Relaxed structures from a DFT study of an O vacancy holding one H in amorphous In-Ga oxide (In:Ga = 2:1)

They can include metastable forms and reference structures, such as a clean host or a free molecule. Learned potentials proposed many of the starting structures, and made any amorphous part.

A periodic cell (Ga24HIn48O107, charge +1), relaxed in r2SCAN:
180
Lattice="13.1881 0 0 0 13.1881 0 0 0 13.1881" pbc="T T T"
In 2.433 0.814 0.201
In 8.329 0.988 0.215
O 7.586 7.435 0.309
O 11.947 10.622 0.352
In 0.769 11.164 0.39
O 2.809 11.938 0.441
O 10.595 8.195 0.549
O 10.23 12.912 0.503
O 2.46 6.944 0.772
Ga 8.853 8.641 0.845
Ga 4.487 11.21 0.756
O 8.185 10.35 0.928
O 4.022 4.038 1.044
Ga 0.633 6.986 0.984
In 11.88 0.923 1.07
In 10.083 4.057 1.07
O 0.685 0.317 1.251
O 6.327 2.04 1.343
O 11.917 3.046 1.256
Ga 0.286 3.993 1.36
O 7.422 4.857 1.398
O 0.393 8.746 1.472
H 4.604 4.549 1.631
Ga 11.768 9.28 1.613
O 8.995 2.464 1.834
O 5.676 8.302 1.919
O 7.823 13.113 1.983
O 3.536 0.953 2.061
O 13.001 5.724 2.074
In 9.453 11.847 2.193
In 5.795 0.273 2.44
Ga 7.14 3.321 2.411
In 7.044 6.716 2.381
O 5.266 11.399 2.398
In 3.729 7.356 2.585
O 0.706 11.215 2.621
O 1.406 3.551 2.723
O 8.424 8.302 2.685
O 10.031 5.302 2.768
In 6.804 9.977 2.845
O 3.103 9.346 2.903
O 10.941 10.465 2.904
O 10.975 0.209 2.991
In 3.354 2.8 3.127
In 1.925 12.98 3.115
O 11.681 8.044 3.192
O 5.364 3.615 3.376
Ga 11.467 6.227 3.458
In 1.057 9.248 3.471
In 9.644 1.721 3.687
O 8.47 10.783 3.872
O 1.778 7.253 4.041
In 9.895 8.853 4.044
In 12.195 11.895 4.046
O 7.903 3.11 4.138
In 1.276 5.196 4.055
O 6.924 5.827 4.201
Ga 4.979 5.308 4.342
Ga 3.888 10.211 4.308
O 5.637 0.754 4.426
O 0.39 0.144 4.517
O 3.178 11.88 4.471
O 2.629 1.439 4.581
O 3.165 4.445 4.598
O 10.595 3.297 4.724
In 8.921 4.972 4.664
O 5.632 9.792 4.669
O 12.551 5.469 4.774
O 10.006 6.796 4.987
O 8.822 0.434 5.091
O 0.11 10.24 5.12
In 6.155 2.591 5.266
O 4.602 6.876 5.409
In 4.058 0.167 5.705
Ga 1.153 1.184 5.839
O 2.906 9.546 5.796
In 8.998 11.564 5.786
O 11.094 11.821 5.916
O 5.429 4.43 6.04
In 2.698 7.461 5.999
O 9.847 9.402 6.041
Ga 11.362 2.909 6.307
O 7.245 8.034 6.446
Ga 6.303 9.562 6.357
In 1.567 11.039 6.493
Ga 8.813 1.21 6.723
O 12.442 1.42 6.739
O 4.514 2.026 6.676
In 3.343 3.817 6.682
O 1.64 5.661 6.655
In 12.737 6.177 6.701
In 11.822 9.893 6.737
O 7.183 11.141 6.73
O 8.225 5.384 6.755
In 6.176 6.261 6.751
O 2.139 13.04 6.83
O 1.559 2.701 6.858
In 9.248 7.489 6.894
O 7.249 2.103 7.056
O 12.971 8.175 7.216
O 9.85 2.603 7.301
O 12.136 4.144 7.518
O 4.812 12.503 7.567
O 9.348 12.95 7.697
O 12.978 11.347 7.845
O 10.934 6.618 7.923
O 2.932 7.645 8.047
In 11.551 12.924 7.955
In 8.315 3.792 8.128
O 5.42 9.665 8.162
Ga 6.298 11.564 8.341
In 5.606 1.701 8.412
In 0.234 2.611 8.452
O 2.39 10.628 8.476
O 3.836 4.645 8.552
Ga 3.582 9.22 8.653
O 10.986 9.419 8.658
In 2.154 5.83 8.811
O 5.861 6.598 8.795
In 3.073 12.715 8.823
O 8.673 8.21 8.909
Ga 11.35 5.085 9.023
Ga 12.122 7.926 9.022
O 13.116 6.095 9.228
O 6.531 0.021 9.4
O 6.604 3.397 9.365
O 12.133 1.282 9.493
O 9.499 4.925 9.451
O 7.807 10.895 9.478
O 3.895 1.383 9.613
In 6.672 8.32 9.611
Ga 9.582 10.062 9.638
O 1.21 12.969 9.656
In 8.666 12.993 9.731
O 8.939 1.974 9.813
O 1.499 3.604 9.795
O 10.547 11.914 9.812
Ga 9.217 6.725 9.928
In 0.541 10.94 9.852
O 0.134 8.902 10.038
In 5.33 5.084 10.163
O 11.852 4.023 10.475
O 3.528 8.792 10.455
O 4.099 11.731 10.495
O 10.886 7.198 10.578
Ga 2.837 2.495 10.7
O 7.674 6.664 10.848
In 10.714 2.358 10.931
Ga 0.087 0.579 10.977
Ga 7.694 2.795 10.972
O 2.114 6.186 10.954
In 0.375 4.909 11.19
In 5.314 0.054 11.277
In 1.545 8.135 11.291
O 3.937 3.862 11.375
O 6.359 9.313 11.373
O 9.516 9.977 11.514
Ga 3.526 10.319 11.495
O 12.914 12.003 11.574
O 1.49 1.626 11.693
O 6.676 4.167 11.796
O 8.557 12.688 11.794
O 6.731 1.512 11.883
O 1.674 10.148 11.86
In 10.819 11.667 12.024
O 11.906 1.228 12.147
O 4.962 6.319 12.072
In 7.576 10.857 12.055
O 4.056 1.377 12.306
O 9.157 2.83 12.35
Ga 11.122 7.018 12.389
O 12.985 6.844 12.473
In 7.913 5.587 12.588
In 3.171 5.39 12.716
O 10.038 5.562 12.809
In 5.323 2.908 12.887
In 5.572 8.102 12.873
O 5.846 11.969 12.868
O 1.216 4.37 13.014
O 4.162 9.627 13.093

A periodic cell (Ga24HIn48O107, charge +1), relaxed in HSE06:
180
Lattice="13.1881 0 0 0 13.1881 0 0 0 13.1881" pbc="T T T"
In 2.457 0.79 0.195
In 8.363 0.982 0.197
O 7.576 7.418 0.317
O 11.974 10.617 0.357
In 0.776 11.191 0.417
O 2.855 11.925 0.379
O 10.58 8.215 0.528
O 10.257 12.904 0.487
Ga 4.539 11.222 0.727
O 2.458 6.934 0.779
Ga 8.839 8.619 0.865
O 8.205 10.338 0.922
In 11.9 0.916 1.05
O 4.037 4.057 1.012
Ga 0.635 6.99 0.996
In 10.109 4.046 1.092
O 0.683 0.252 1.196
O 11.937 3.036 1.252
Ga 0.298 4 1.344
O 6.299 2.041 1.373
O 7.382 4.866 1.405
O 0.379 8.727 1.538
H 4.59 4.562 1.625
Ga 11.763 9.274 1.613
O 8.992 2.474 1.833
O 5.684 8.324 1.895
O 7.858 13.125 1.961
O 3.478 0.965 2.068
O 13.031 5.715 2.086
In 9.47 11.844 2.173
Ga 7.113 3.334 2.416
In 6.998 6.72 2.38
O 5.324 11.429 2.359
In 5.851 0.279 2.475
In 3.743 7.351 2.574
O 0.748 11.218 2.635
O 1.42 3.563 2.705
O 8.395 8.294 2.696
O 10.032 5.261 2.792
In 6.802 9.974 2.843
O 3.127 9.33 2.927
O 10.949 10.474 2.901
O 10.979 0.213 2.974
In 1.942 12.978 3.132
In 3.335 2.799 3.153
O 11.599 8.024 3.17
O 5.322 3.617 3.391
Ga 11.412 6.229 3.524
In 1.091 9.265 3.492
In 9.643 1.72 3.673
O 8.471 10.789 3.853
In 1.26 5.23 3.998
In 9.871 8.865 4.032
In 12.198 11.903 4.045
O 7.876 3.107 4.131
O 1.756 7.272 4.081
O 6.9 5.817 4.186
Ga 4.942 5.318 4.346
Ga 3.891 10.208 4.331
O 5.636 0.771 4.437
O 3.243 11.899 4.441
O 0.391 0.156 4.498
O 2.633 1.435 4.601
O 3.12 4.458 4.619
O 10.572 3.273 4.738
In 8.878 4.963 4.66
O 5.639 9.796 4.676
O 12.563 5.494 4.79
O 9.975 6.771 4.982
O 8.829 0.443 5.084
O 0.108 10.253 5.121
In 6.135 2.61 5.273
O 4.601 6.874 5.444
In 4.061 0.171 5.716
Ga 1.156 1.169 5.843
O 2.871 9.555 5.785
In 8.994 11.576 5.762
O 11.079 11.806 5.897
O 5.403 4.434 6.041
In 2.706 7.464 6.005
O 9.843 9.383 6.021
Ga 11.347 2.9 6.317
Ga 6.317 9.553 6.362
O 7.237 8.017 6.46
In 1.542 11.023 6.524
Ga 8.801 1.217 6.714
O 12.43 1.413 6.74
O 4.51 2.03 6.689
In 3.325 3.817 6.692
O 8.2 5.366 6.748
O 1.649 5.686 6.707
In 12.762 6.175 6.721
In 11.804 9.893 6.724
O 7.196 11.134 6.721
In 6.164 6.25 6.763
O 2.137 13.011 6.817
O 1.56 2.678 6.87
In 9.245 7.477 6.888
O 7.238 2.106 7.05
O 12.945 8.182 7.209
O 9.831 2.607 7.303
O 12.135 4.134 7.521
O 4.813 12.502 7.573
O 9.351 12.968 7.689
O 12.952 11.348 7.841
O 10.939 6.613 7.911
O 2.957 7.673 8.046
In 11.541 12.934 7.958
In 8.307 3.793 8.128
O 5.433 9.668 8.171
Ga 6.312 11.563 8.331
In 5.607 1.696 8.414
In 0.235 2.618 8.446
O 2.386 10.633 8.478
O 3.818 4.65 8.559
O 10.964 9.414 8.637
Ga 3.591 9.241 8.678
In 2.177 5.874 8.817
O 5.875 6.568 8.81
In 3.076 12.712 8.83
O 8.669 8.172 8.894
Ga 11.354 5.088 9.017
Ga 12.111 7.933 9.008
O 13.118 6.099 9.218
O 6.531 0.02 9.4
O 6.614 3.381 9.372
O 9.504 4.923 9.425
O 12.151 1.292 9.488
O 7.831 10.915 9.455
O 3.897 1.383 9.608
In 6.695 8.279 9.614
Ga 9.597 10.104 9.624
O 1.214 12.951 9.652
In 8.671 13.001 9.729
O 8.955 1.966 9.833
O 1.487 3.58 9.808
In 0.52 10.948 9.84
O 10.551 11.93 9.791
Ga 9.228 6.713 9.926
O 0.124 8.918 10.019
In 5.327 5.061 10.169
O 11.843 4.044 10.485
O 3.478 8.832 10.473
O 4.065 11.75 10.522
O 10.889 7.182 10.583
Ga 2.84 2.492 10.699
In 10.729 2.365 10.931
O 7.704 6.644 10.867
Ga 0.096 0.579 10.971
Ga 7.703 2.783 10.984
O 2.093 6.207 10.95
In 0.385 4.904 11.168
In 5.322 0.053 11.275
In 1.509 8.147 11.285
O 3.936 3.861 11.374
O 6.421 9.284 11.362
O 9.54 10.004 11.49
Ga 3.467 10.351 11.53
O 12.894 12.004 11.543
O 1.519 1.592 11.694
O 6.682 4.158 11.805
O 8.575 12.683 11.784
O 6.745 1.506 11.904
O 1.633 10.129 11.911
O 4.945 6.337 12.044
In 7.606 10.85 12.049
In 10.836 11.653 12.021
O 11.927 1.25 12.139
O 4.081 1.374 12.312
O 9.173 2.817 12.35
Ga 11.118 7.011 12.396
O 12.981 6.867 12.491
In 7.918 5.575 12.606
In 3.17 5.4 12.706
O 10.036 5.557 12.848
In 5.58 8.106 12.847
O 5.885 11.951 12.819
In 5.33 2.903 12.895
O 1.21 4.383 12.991
O 4.2 9.64 13.076

A periodic cell (Ga24HIn48O107, charge +1), relaxed in r2SCAN:
180
Lattice="13.1881 0 0 0 13.1881 0 0 0 13.1881" pbc="T T T"
In 2.421 0.858 0.228
In 8.29 1.002 0.246
O 7.596 7.428 0.286
O 11.954 10.655 0.361
In 0.811 11.015 0.352
O 2.758 11.953 0.442
O 10.601 8.218 0.518
O 10.219 12.923 0.546
O 2.465 6.899 0.841
Ga 8.858 8.645 0.815
Ga 4.447 11.223 0.775
Ga 0.635 7.004 0.949
O 8.164 10.341 0.924
O 3.854 3.829 1.018
In 11.885 0.943 1.083
In 10.018 4.075 1.072
O 11.861 3.067 1.22
O 6.373 2.017 1.34
O 0.734 0.624 1.435
Ga 0.231 4.004 1.38
O 7.541 4.832 1.395
O 0.395 8.779 1.443
Ga 11.748 9.298 1.606
O 9.008 2.43 1.853
O 5.674 8.246 1.909
O 12.91 5.769 1.994
O 7.779 13.063 1.978
O 3.62 0.911 2.062
In 9.424 11.848 2.205
In 7.1 6.69 2.333
Ga 7.135 3.317 2.414
O 5.234 11.346 2.438
In 5.768 0.269 2.463
In 3.71 7.318 2.588
O 0.72 11.271 2.572
O 8.433 8.304 2.66
O 1.333 3.62 2.769
O 10.01 5.335 2.773
O 3.112 9.346 2.848
In 6.795 9.933 2.825
In 3.364 2.91 2.921
O 10.909 10.476 2.899
O 11.03 0.24 3.026
In 1.931 13.042 3.123
O 11.652 8.058 3.158
Ga 11.511 6.227 3.337
O 5.415 3.587 3.383
In 1.073 9.291 3.441
In 9.676 1.754 3.705
O 8.428 10.763 3.88
O 1.744 7.285 4.037
In 12.184 11.892 4.027
O 7.932 3.162 4.149
In 1.288 5.209 4.134
In 9.885 8.843 4.051
Ga 4.99 5.321 4.197
O 6.896 5.907 4.193
Ga 3.893 10.271 4.222
O 3.241 11.947 4.448
O 5.702 0.762 4.455
O 2.575 1.519 4.492
O 3.201 4.492 4.548
O 10.619 3.33 4.73
In 8.923 5.013 4.676
O 12.52 5.496 4.722
O 5.565 9.604 4.683
O 0.552 13.019 4.788
O 9.965 6.833 5.032
O 8.829 0.447 5.072
H 4.935 7.84 5.13
O 0.04 10.205 5.059
In 6.16 2.651 5.251
O 4.524 7.073 5.575
In 4.082 0.252 5.681
O 2.779 9.647 5.67
Ga 1.195 1.242 5.835
In 8.995 11.575 5.773
O 11.079 11.841 5.908
O 5.388 4.548 5.96
O 9.833 9.427 6.046
In 2.412 7.631 6.058
Ga 11.361 2.923 6.314
In 1.51 11.243 6.332
Ga 6.306 9.584 6.385
O 7.194 8.019 6.484
O 4.53 2.108 6.644
In 3.341 3.866 6.624
O 1.583 5.702 6.594
Ga 8.789 1.22 6.704
O 12.465 1.447 6.709
In 12.645 6.171 6.654
In 11.83 9.901 6.716
O 7.168 11.165 6.7
O 1.539 2.787 6.822
O 8.211 5.374 6.791
In 6.179 6.222 6.85
In 9.223 7.52 6.91
O 2.236 13.16 6.856
O 7.243 2.14 7.047
O 12.995 8.16 7.154
O 9.855 2.587 7.302
O 12.12 4.164 7.524
O 4.869 12.59 7.557
O 9.321 12.965 7.69
O 12.989 11.391 7.779
O 10.932 6.644 7.934
In 11.537 12.948 7.922
O 2.85 7.692 8.06
In 8.339 3.775 8.172
O 5.411 9.703 8.151
Ga 6.315 11.609 8.336
In 5.599 1.71 8.398
In 0.243 2.621 8.449
O 2.396 10.674 8.385
O 3.848 4.712 8.476
Ga 3.568 9.264 8.627
O 11.015 9.443 8.651
In 2.139 5.818 8.799
In 3.102 12.72 8.807
O 5.817 6.637 8.852
O 8.676 8.243 8.912
Ga 11.362 5.102 9.047
Ga 12.138 7.934 9.003
O 13.121 6.103 9.236
O 6.547 0.05 9.419
O 6.59 3.417 9.37
O 12.131 1.29 9.478
O 9.514 4.951 9.464
O 7.811 10.911 9.461
O 3.89 1.392 9.584
In 6.672 8.359 9.627
Ga 9.607 10.102 9.638
O 1.222 12.981 9.625
In 8.672 13.023 9.739
O 8.928 2.011 9.83
O 1.515 3.605 9.779
In 0.571 10.948 9.775
O 10.55 11.943 9.797
Ga 9.228 6.755 9.927
O 0.191 8.909 9.961
In 5.289 5.096 10.203
O 3.584 8.797 10.415
O 11.866 4.016 10.482
O 4.131 11.722 10.471
O 10.9 7.223 10.566
Ga 2.844 2.464 10.722
O 7.679 6.689 10.836
Ga 0.089 0.553 10.954
In 10.711 2.367 10.961
Ga 7.653 2.801 10.995
O 2.154 6.156 10.962
In 0.4 4.906 11.187
In 1.591 8.105 11.206
In 5.309 0.065 11.284
O 3.925 3.866 11.335
O 6.362 9.335 11.397
O 9.526 10.027 11.512
Ga 3.575 10.307 11.475
O 12.949 11.961 11.538
O 1.448 1.629 11.694
O 6.643 4.171 11.823
O 1.72 10.098 11.823
O 8.557 12.717 11.806
O 6.698 1.523 11.908
In 10.842 11.726 12.03
O 11.858 1.123 12.128
O 4.927 6.306 12.126
In 7.575 10.888 12.071
O 4.009 1.376 12.252
O 9.141 2.849 12.363
O 13.011 6.902 12.433
Ga 11.144 7.024 12.376
In 7.921 5.582 12.554
In 3.178 5.281 12.837
O 10.046 5.58 12.795
In 5.561 8.094 12.876
O 5.813 11.984 12.896
In 5.256 2.917 12.959
O 1.144 4.403 13.034
O 4.163 9.637 13.097

A periodic cell (Ga24HIn48O107, charge +1), relaxed in HSE06:
180
Lattice="13.1881 0 0 0 13.1881 0 0 0 13.1881" pbc="T T T"
In 2.472 0.817 0.158
In 8.32 0.989 0.22
O 7.586 7.41 0.294
O 2.862 11.929 0.297
O 11.971 10.653 0.365
In 0.776 11.215 0.391
O 10.591 8.235 0.514
O 10.236 12.914 0.493
Ga 4.527 11.219 0.743
Ga 8.847 8.616 0.842
O 2.461 6.866 0.89
O 8.194 10.326 0.918
In 11.888 0.929 1.042
O 3.861 3.828 1.006
Ga 0.632 7.002 0.988
In 10.047 4.058 1.093
O 0.697 0.296 1.176
O 11.883 3.041 1.263
O 6.339 2.009 1.368
Ga 0.235 4.014 1.38
O 7.502 4.84 1.408
O 0.377 8.742 1.533
Ga 11.76 9.299 1.611
O 8.996 2.44 1.845
O 5.677 8.268 1.887
O 7.821 13.071 1.949
O 3.538 0.915 2.023
O 12.941 5.755 2.053
In 9.46 11.847 2.18
In 7.051 6.694 2.332
Ga 7.118 3.32 2.415
O 5.298 11.38 2.397
In 5.829 0.266 2.489
In 3.734 7.321 2.595
O 0.776 11.254 2.611
O 8.4 8.295 2.676
O 1.344 3.599 2.754
O 10.026 5.29 2.795
In 6.802 9.935 2.827
In 3.367 2.908 2.916
O 3.139 9.323 2.918
O 10.941 10.489 2.91
O 10.988 0.222 2.973
In 1.96 13.036 3.105
O 11.587 8.04 3.159
O 5.388 3.578 3.399
Ga 11.484 6.221 3.398
In 1.1 9.303 3.465
In 9.676 1.747 3.687
O 8.442 10.771 3.858
In 9.866 8.849 4.039
In 12.205 11.931 4.032
O 7.909 3.152 4.144
In 1.274 5.229 4.077
O 1.732 7.299 4.097
Ga 4.97 5.311 4.202
O 6.883 5.887 4.178
Ga 3.894 10.256 4.29
O 3.266 11.943 4.422
O 0.413 0.176 4.486
O 5.702 0.758 4.46
O 2.666 1.513 4.505
O 3.165 4.508 4.564
O 10.597 3.3 4.741
In 8.892 5.002 4.667
O 5.588 9.619 4.694
O 12.541 5.513 4.76
O 9.927 6.815 5.019
O 8.838 0.452 5.069
H 4.977 7.83 5.134
O 0.109 10.29 5.099
In 6.142 2.649 5.256
O 4.566 7.077 5.593
In 4.071 0.24 5.681
In 8.996 11.585 5.75
Ga 1.199 1.24 5.769
O 2.84 9.624 5.752
O 11.082 11.835 5.89
O 5.369 4.544 5.964
O 9.831 9.421 6.024
In 2.49 7.589 6.072
Ga 11.349 2.91 6.322
Ga 6.319 9.57 6.402
O 7.195 8.003 6.505
In 1.535 11.111 6.494
In 3.328 3.854 6.63
Ga 8.782 1.225 6.697
O 12.442 1.434 6.732
O 4.531 2.097 6.652
O 1.611 5.715 6.66
In 12.699 6.178 6.691
In 11.811 9.918 6.707
O 7.174 11.159 6.695
O 1.543 2.75 6.799
O 8.194 5.35 6.783
O 2.156 13.087 6.785
In 6.191 6.201 6.858
In 9.233 7.512 6.9
O 7.232 2.136 7.045
O 12.964 8.19 7.152
O 9.835 2.593 7.302
O 12.125 4.154 7.524
O 4.822 12.553 7.553
O 9.331 12.978 7.68
O 12.956 11.379 7.822
O 10.941 6.642 7.919
In 11.536 12.965 7.938
O 2.883 7.707 8.081
In 8.336 3.772 8.17
O 5.423 9.698 8.178
Ga 6.307 11.605 8.321
In 5.595 1.73 8.404
In 0.249 2.621 8.414
O 2.391 10.67 8.447
O 3.833 4.699 8.485
O 10.974 9.433 8.622
Ga 3.582 9.269 8.688
In 2.162 5.847 8.823
In 3.083 12.738 8.815
O 5.823 6.606 8.86
O 8.67 8.191 8.899
Ga 11.374 5.111 9.036
Ga 12.122 7.949 8.988
O 13.124 6.122 9.211
O 6.526 0.05 9.399
O 6.601 3.408 9.38
O 9.526 4.941 9.434
O 7.828 10.932 9.432
O 12.148 1.321 9.477
O 3.852 1.427 9.521
In 6.7 8.309 9.626
Ga 9.609 10.139 9.614
O 1.215 12.97 9.639
In 8.667 13.025 9.726
O 8.934 2.002 9.844
O 1.49 3.61 9.765
In 0.527 10.969 9.823
O 10.549 11.957 9.78
Ga 9.238 6.73 9.928
O 0.153 8.934 9.966
In 5.293 5.083 10.216
O 11.849 4.067 10.505
O 3.496 8.864 10.478
O 4.075 11.76 10.509
O 10.899 7.204 10.579
Ga 2.844 2.493 10.683
O 7.699 6.639 10.847
In 10.713 2.403 10.946
Ga 0.084 0.601 10.953
Ga 7.66 2.794 11.008
O 2.114 6.194 10.975
In 0.404 4.908 11.175
In 1.526 8.139 11.237
In 5.345 0.041 11.285
O 3.91 3.882 11.332
O 6.433 9.288 11.384
O 9.546 10.033 11.479
Ga 3.45 10.385 11.549
O 12.898 12.019 11.531
O 1.491 1.634 11.674
O 6.639 4.16 11.837
O 8.555 12.701 11.779
O 6.723 1.512 11.927
O 1.618 10.119 11.896
In 10.836 11.688 12.021
O 11.892 1.237 12.125
O 4.905 6.314 12.113
In 7.61 10.861 12.063
O 4.059 1.378 12.208
O 9.148 2.85 12.359
Ga 11.137 7.021 12.39
O 13.002 6.92 12.476
In 7.926 5.563 12.579
In 3.171 5.286 12.843
O 10.044 5.576 12.841
In 5.558 8.097 12.845
O 5.88 11.951 12.848
In 5.258 2.91 12.961
O 1.128 4.419 13.028
O 4.19 9.641 13.083

A periodic cell (Ga24HIn48O107, charge +1), relaxed in r2SCAN:
180
Lattice="13.1881 0 0 0 13.1881 0 0 0 13.1881" pbc="T T T"
In 2.431 0.858 0.184
In 8.274 1.006 0.24
O 7.637 7.359 0.308
O 11.963 10.647 0.36
In 0.783 11.185 0.378
O 2.812 11.962 0.365
O 10.616 8.223 0.548
O 10.208 12.908 0.502
O 2.44 6.882 0.828
Ga 8.865 8.627 0.842
Ga 4.471 11.236 0.756
O 8.154 10.32 0.918
O 3.823 3.8 0.992
Ga 0.618 7.006 0.995
In 11.862 0.919 1.069
In 10.071 4.077 1.147
O 0.686 0.346 1.234
O 6.36 2.01 1.342
O 11.872 3.024 1.317
Ga 0.21 4.01 1.412
O 7.541 4.816 1.379
O 0.399 8.765 1.484
Ga 11.777 9.308 1.624
O 9.033 2.408 1.8
O 3.572 0.914 2.028
O 12.882 5.76 2.014
O 5.72 8.275 1.965
O 7.802 13.07 1.984
In 9.451 11.844 2.197
Ga 7.11 3.328 2.412
In 7.119 6.673 2.368
O 5.252 11.376 2.402
In 5.785 0.257 2.457
In 3.728 7.312 2.611
O 0.734 11.238 2.612
O 8.45 8.297 2.682
O 1.341 3.604 2.768
O 10.001 5.349 2.801
In 3.373 2.897 2.934
O 3.126 9.327 2.894
In 6.813 9.972 2.861
O 10.944 10.48 2.912
O 10.976 0.198 2.991
In 1.939 13.021 3.096
O 11.68 8.069 3.203
O 5.409 3.584 3.385
Ga 11.492 6.246 3.401
In 1.082 9.268 3.47
In 9.651 1.716 3.681
O 8.475 10.775 3.882
O 1.773 7.252 4.029
In 12.207 11.909 4.045
O 7.936 3.106 4.115
In 9.9 8.857 4.059
In 1.286 5.187 4.16
O 6.946 5.82 4.196
Ga 5.002 5.302 4.305
Ga 3.899 10.219 4.287
O 0.396 0.173 4.494
O 5.703 0.697 4.452
O 2.66 1.488 4.505
O 3.202 4.449 4.548
O 3.167 11.88 4.458
O 10.597 3.298 4.718
In 8.94 4.974 4.694
O 12.519 5.477 4.747
O 5.638 9.809 4.686
O 9.997 6.821 5.035
O 8.836 0.427 5.09
O 0.114 10.257 5.116
In 6.174 2.577 5.236
O 4.605 6.867 5.412
In 4.059 0.175 5.66
Ga 1.189 1.216 5.781
O 2.907 9.556 5.78
In 8.998 11.564 5.795
O 11.1 11.841 5.92
O 5.449 4.419 6.02
In 2.705 7.474 5.988
O 9.839 9.429 6.054
Ga 11.365 2.912 6.298
Ga 6.295 9.564 6.376
O 7.225 8.03 6.469
In 1.573 11.058 6.479
O 4.524 2.016 6.629
In 3.353 3.779 6.586
O 1.582 5.694 6.583
Ga 8.824 1.208 6.716
O 12.444 1.43 6.734
In 6.176 6.247 6.736
In 12.672 6.219 6.656
In 11.818 9.921 6.742
O 1.538 2.736 6.796
O 8.219 5.373 6.774
O 7.195 11.126 6.766
O 2.154 13.063 6.803
In 9.231 7.517 6.908
O 7.256 2.096 7.048
O 12.941 8.193 7.214
O 9.859 2.6 7.304
O 12.13 4.168 7.494
O 4.844 12.544 7.575
O 9.35 12.957 7.709
O 12.986 11.362 7.849
O 10.915 6.636 7.947
O 2.915 7.637 8.047
In 11.559 12.944 7.954
In 8.318 3.773 8.137
O 5.421 9.652 8.188
In 5.601 1.597 8.349
In 0.233 2.61 8.421
O 3.758 4.649 8.431
Ga 6.303 11.547 8.373
O 2.401 10.635 8.463
Ga 3.572 9.211 8.662
O 10.971 9.439 8.666
In 2.09 5.824 8.779
O 5.856 6.536 8.817
In 3.069 12.72 8.812
O 8.648 8.222 8.919
Ga 11.341 5.083 9
Ga 12.115 7.948 9.027
O 13.112 6.108 9.229
O 6.536 0.012 9.432
O 6.577 3.342 9.353
O 12.118 1.303 9.487
O 3.863 1.413 9.536
O 9.489 4.933 9.455
O 7.811 10.916 9.521
In 6.656 8.264 9.648
Ga 9.583 10.092 9.657
O 1.209 12.984 9.655
In 8.676 13.026 9.743
O 8.898 2.01 9.834
O 1.484 3.612 9.762
O 10.546 11.938 9.832
Ga 9.237 6.746 9.919
In 0.554 10.952 9.86
In 5.217 4.905 9.951
O 0.159 8.909 10.012
O 11.84 4.032 10.451
O 3.549 8.78 10.462
O 4.115 11.722 10.479
O 10.895 7.23 10.584
Ga 2.825 2.476 10.685
In 10.662 2.417 10.95
O 7.724 6.669 10.891
Ga 0.056 0.609 10.966
Ga 7.612 2.843 10.982
O 2.141 6.154 10.975
In 0.362 4.92 11.162
In 5.317 0.057 11.279
O 3.896 3.91 11.31
In 1.548 8.11 11.283
O 6.386 9.296 11.398
O 9.526 10.012 11.532
Ga 3.525 10.319 11.495
O 12.925 12.031 11.579
O 1.444 1.665 11.684
O 6.537 4.286 11.81
O 1.675 10.136 11.847
O 8.511 12.748 11.804
O 6.678 1.571 11.909
In 10.836 11.691 12.034
O 11.84 1.241 12.137
In 7.586 10.885 12.05
O 4.007 1.394 12.195
O 9.057 3.008 12.314
O 4.881 6.37 12.329
H 5.572 5.683 12.374
O 13.033 6.926 12.45
Ga 11.172 7.059 12.39
In 8.087 5.49 12.547
O 10.172 5.559 12.845
In 3.043 5.222 12.859
O 5.842 11.982 12.871
In 5.242 2.905 12.955
O 1.06 4.363 13.021
In 5.665 8.203 12.995
O 4.167 9.638 13.103
